Relaxed surfaces of NiGaAl (F-43m)

Miller indices refer to the conventional cell with roughly a = 5.6 Å. A slab's termination, or an adsorbate's site, needn't be the most stable one. Unless it was free, the lattice is the bulk crystal's, which may come from another functional.

A (111) slab (5 Al, 5 Ga and 5 Ni atoms), relaxed in r2SCAN with the first 5 atoms held:
15
Lattice="3.9756 0 0 -1.9878 3.4429 0 0 0 28.5872" pbc="T T F"
Al 1.988 1.148 11.859
Ga 0 2.295 13.482
Ni 1.988 1.148 14.294
Al 0 0 15.105
Ga 1.988 1.148 16.728
Ga 1.988 1.148 7.249
Ni 0 0 7.835
Al 0 2.295 8.612
Ga 0 0 10.256
Ni 0 2.295 11.03
Ni 0 0 17.554
Al 0 2.295 18.316
Ga 0 0 19.993
Ni 0 2.295 20.724
Al 1.988 1.148 21.31

A (110) slab (8 Al, 8 Ga and 8 Ni atoms), relaxed in r2SCAN:
24
Lattice="3.9756 0 0 0 5.6223 0 0 0 27.8945" pbc="T T F"
Ni 0 0.029 7.013
Ga 1.988 1.374 7.04
Al 1.988 4.281 7.09
Al 0 1.392 8.996
Ni 1.988 2.803 8.952
Ga 0 4.226 8.973
Ga 1.988 1.401 10.958
Al 1.988 4.205 10.95
Ni 0 5.609 10.978
Ni 1.988 2.805 12.944
Al 0 1.397 12.957
Ga 0 4.21 12.96
Ga 1.988 1.398 14.934
Al 1.988 4.208 14.937
Ni 0 5.617 14.951
Al 0 1.394 16.944
Ni 1.988 2.798 16.917
Ga 0 4.212 16.936
Ga 1.988 1.415 18.921
Al 1.988 4.204 18.899
Ni 0 5.614 18.943
Al 0 1.47 20.804
Ni 1.988 2.84 20.882
Ga 0 4.185 20.854

A (331) slab (10 Al, 10 Ga and 10 Ni atoms), relaxed in r2SCAN with the first 12 atoms held:
30
Lattice="3.9756 0 0 1.9878 8.6646 0 0 0 26.2335" pbc="T T F"
Ga 1.988 2.28 10.86
Ni 3.976 0.912 11.182
Al 3.976 8.209 11.504
Ga 3.976 5.472 12.149
Ni 1.988 4.104 12.472
Al 3.976 2.736 12.794
Ga 0 0 13.439
Ni 3.976 7.296 13.762
Al 1.988 5.928 14.084
Ga 1.988 3.192 14.729
Ni 3.976 1.824 15.052
Al 1.988 0.456 15.374
Ga 1.988 1.211 7.201
Ni 1.988 8.608 7.336
Al 3.976 7.244 7.679
Ga 3.976 4.506 8.393
Ni 1.988 3.168 8.586
Al 3.976 1.813 8.922
Ga 1.988 7.756 9.573
Ni 3.976 6.377 9.883
Al 1.988 5.005 10.232
Ga 3.976 6.398 16.013
Ni 1.988 5.019 16.355
Al 3.976 3.649 16.647
Ga 3.976 0.935 17.332
Ni 3.976 8.243 17.619
Al 1.988 6.906 17.831
Ga 1.988 4.187 18.599
Ni 3.976 2.854 18.89
Al 1.988 1.545 18.977

A (210) slab (20 Al, 20 Ga and 20 Ni atoms), relaxed in r2SCAN with the first 20 atoms held:
60
Lattice="6.8859 0 0 -2.2953 10.2649 0 0 0 26.5519" pbc="T T F"
Ni 4.591 1.026 11.39
Ni 0 6.159 11.39
Al 2.295 0.513 12.019
Ga 3.443 3.079 12.019
Al 4.591 5.646 12.019
Ga -1.148 8.212 12.019
Ni 1.148 2.566 12.647
Ni 3.443 7.699 12.647
Al 5.738 2.053 13.276
Ga 0 4.619 13.276
Al 1.148 7.185 13.276
Ga 2.295 9.752 13.276
Ni 4.591 4.106 13.905
Ni 0 9.238 13.905
Ga 1.148 1.026 14.533
Al 2.295 3.593 14.533
Ga 3.443 6.159 14.533
Al 4.591 8.725 14.533
Ni 5.738 0.513 15.162
Ni 1.148 5.646 15.162
Ga 5.812 0.821 7.71
Ni 3.619 1.51 7.757
Ni -0.927 6.737 7.791
Ga 2.421 3.478 8.155
Al 3.708 6.259 8.266
Ga 4.582 8.699 8.267
Al 1.37 1.122 8.391
Al 1.139 5.677 8.461
Ni 0.061 3.143 8.785
Ni 2.23 8.065 8.787
Ga 5.688 5.099 9.55
Ga 1.191 10.197 9.531
Al 4.626 2.622 9.569
Al -0.035 7.816 9.637
Ni 3.378 4.659 10.05
Ni -1.197 9.801 10.124
Ga -0.01 1.584 10.75
Al 3.405 9.191 10.729
Al 1.136 4.051 10.791
Ga 2.312 6.697 10.812
Ga 0.028 7.735 15.724
Ga 4.605 2.582 15.808
Al 5.692 5.08 15.753
Al 1.151 10.209 15.837
Ni 2.328 2.029 16.424
Ni 4.709 7.189 16.539
Al 0.023 1.599 16.946
Al 2.41 6.744 16.924
Ga 1.107 4.02 16.96
Ga 3.406 9.276 17.081
Ni 1.106 8.593 17.748
Ni 5.722 3.639 17.79
Al -0.004 6.194 18.037
Al 3.33 3.273 18.202
Al -1.214 8.536 18.249
Ga 2.367 0.53 18.32
Ga 4.395 5.607 18.352
Ni 2.094 5.265 18.724
Ni 0.014 0.248 18.827
Ga 4.846 1.31 18.877

A (211) slab (40 Al, 40 Ga and 40 Ni atoms), relaxed in r2SCAN with the first 48 atoms held:
120
Lattice="10.5184 0 0 4.5079 14.7227 0 0 0 24.3088" pbc="T T F"
Ga 7.513 0.92 10.433
Ni 9.767 1.84 10.433
Al 1.503 2.76 10.433
Ga 6.01 4.601 10.433
Ni 8.264 5.521 10.433
Al 10.518 6.441 10.433
Ga 4.508 8.281 10.433
Ni 6.762 9.202 10.433
Al 9.016 10.122 10.433
Ga 13.524 11.962 10.433
Ni 5.259 12.882 10.433
Al 7.513 13.802 10.433
Ga 3.757 1.534 11.581
Ni 6.01 2.454 11.581
Al 8.264 3.374 11.581
Ga 2.254 5.214 11.581
Ni 4.508 6.134 11.581
Al 6.762 7.055 11.581
Ga 11.27 8.895 11.581
Ni 3.005 9.815 11.581
Al 5.259 10.735 11.581
Ga 9.767 12.576 11.581
Ni 12.021 13.496 11.581
Al 14.275 14.416 11.581
Al 6.01 0.307 12.728
Ga 10.518 2.147 12.728
Ni 2.254 3.067 12.728
Al 4.508 3.987 12.728
Ga 9.016 5.828 12.728
Ni 11.27 6.748 12.728
Al 3.005 7.668 12.728
Ga 7.513 9.508 12.728
Ni 9.767 10.429 12.728
Al 12.021 11.349 12.728
Ga 6.01 13.189 12.728
Ni 8.264 14.109 12.728
Ni 0 0 13.876
Al 2.254 0.92 13.876
Ga 6.762 2.76 13.876
Ni 9.016 3.681 13.876
Al 11.27 4.601 13.876
Ga 5.259 6.441 13.876
Ni 7.513 7.361 13.876
Al 9.767 8.281 13.876
Ga 3.757 10.122 13.876
Ni 6.01 11.042 13.876
Al 8.264 11.962 13.876
Ga 12.772 13.802 13.876
Ni 0.359 0.145 7.222
Ni 9.375 3.825 7.222
Ni 7.872 7.506 7.222
Ni 6.369 11.187 7.222
Ga 7.025 2.867 7.268
Ga 5.523 6.548 7.268
Ga 4.02 10.229 7.268
Ga 13.036 13.909 7.268
Al 0.941 2.53 7.717
Al 9.957 6.21 7.717
Al 8.454 9.891 7.717
Al 6.952 13.572 7.717
Ni 6.877 0.659 8.135
Al 9.077 1.557 8.059
Ni 5.374 4.34 8.135
Al 7.574 5.238 8.059
Ni 3.872 8.021 8.135
Al 6.072 8.918 8.059
Ni 12.887 11.701 8.135
Al 4.569 12.599 8.059
Ga 3.23 3.465 8.22
Ga 12.246 7.146 8.22
Ga 10.743 10.827 8.22
Ga 9.241 14.507 8.22
Ni 2.87 1.171 8.913
Ni 11.886 4.852 8.913
Ni 10.383 8.533 8.913
Ni 8.881 12.213 8.913
Al 5.246 2.141 9.273
Al 3.743 5.822 9.273
Al 12.759 9.503 9.273
Al 11.256 13.183 9.273
Ga 0.733 0.299 9.489
Ga 9.749 3.98 9.489
Ga 8.246 7.66 9.489
Ga 6.743 11.341 9.489
Al 8.997 1.526 14.79
Al 7.494 5.206 14.79
Al 5.991 8.887 14.79
Al 4.489 12.568 14.79
Ga 2.94 3.348 15.057
Ga 11.955 7.028 15.057
Ga 10.453 10.709 15.057
Ga 8.95 14.39 15.057
Ni 6.852 0.651 15.368
Ni 5.349 4.331 15.368
Ni 3.846 8.012 15.368
Ni 12.862 11.693 15.368
Al 4.959 2.025 15.981
Al 3.457 5.706 15.981
Al 12.472 9.387 15.981
Al 10.97 13.067 15.981
Ni 2.796 1.142 16.176
Ni 11.812 4.823 16.176
Ni 10.31 8.504 16.176
Ni 8.807 12.184 16.176
Ga 0.581 0.239 16.277
Ga 9.597 3.92 16.277
Ga 8.094 7.6 16.277
Ga 6.592 11.281 16.277
Ga 7.223 2.95 16.684
Ga 5.72 6.631 16.684
Ga 4.218 10.312 16.684
Ga 13.234 13.992 16.684
Ni 9.272 1.64 17.043
Al 1.133 2.611 17.015
Ni 7.769 5.321 17.043
Al 10.149 6.292 17.015
Ni 6.267 9.001 17.043
Al 8.646 9.972 17.015
Ni 4.764 12.682 17.043
Al 7.144 13.653 17.015
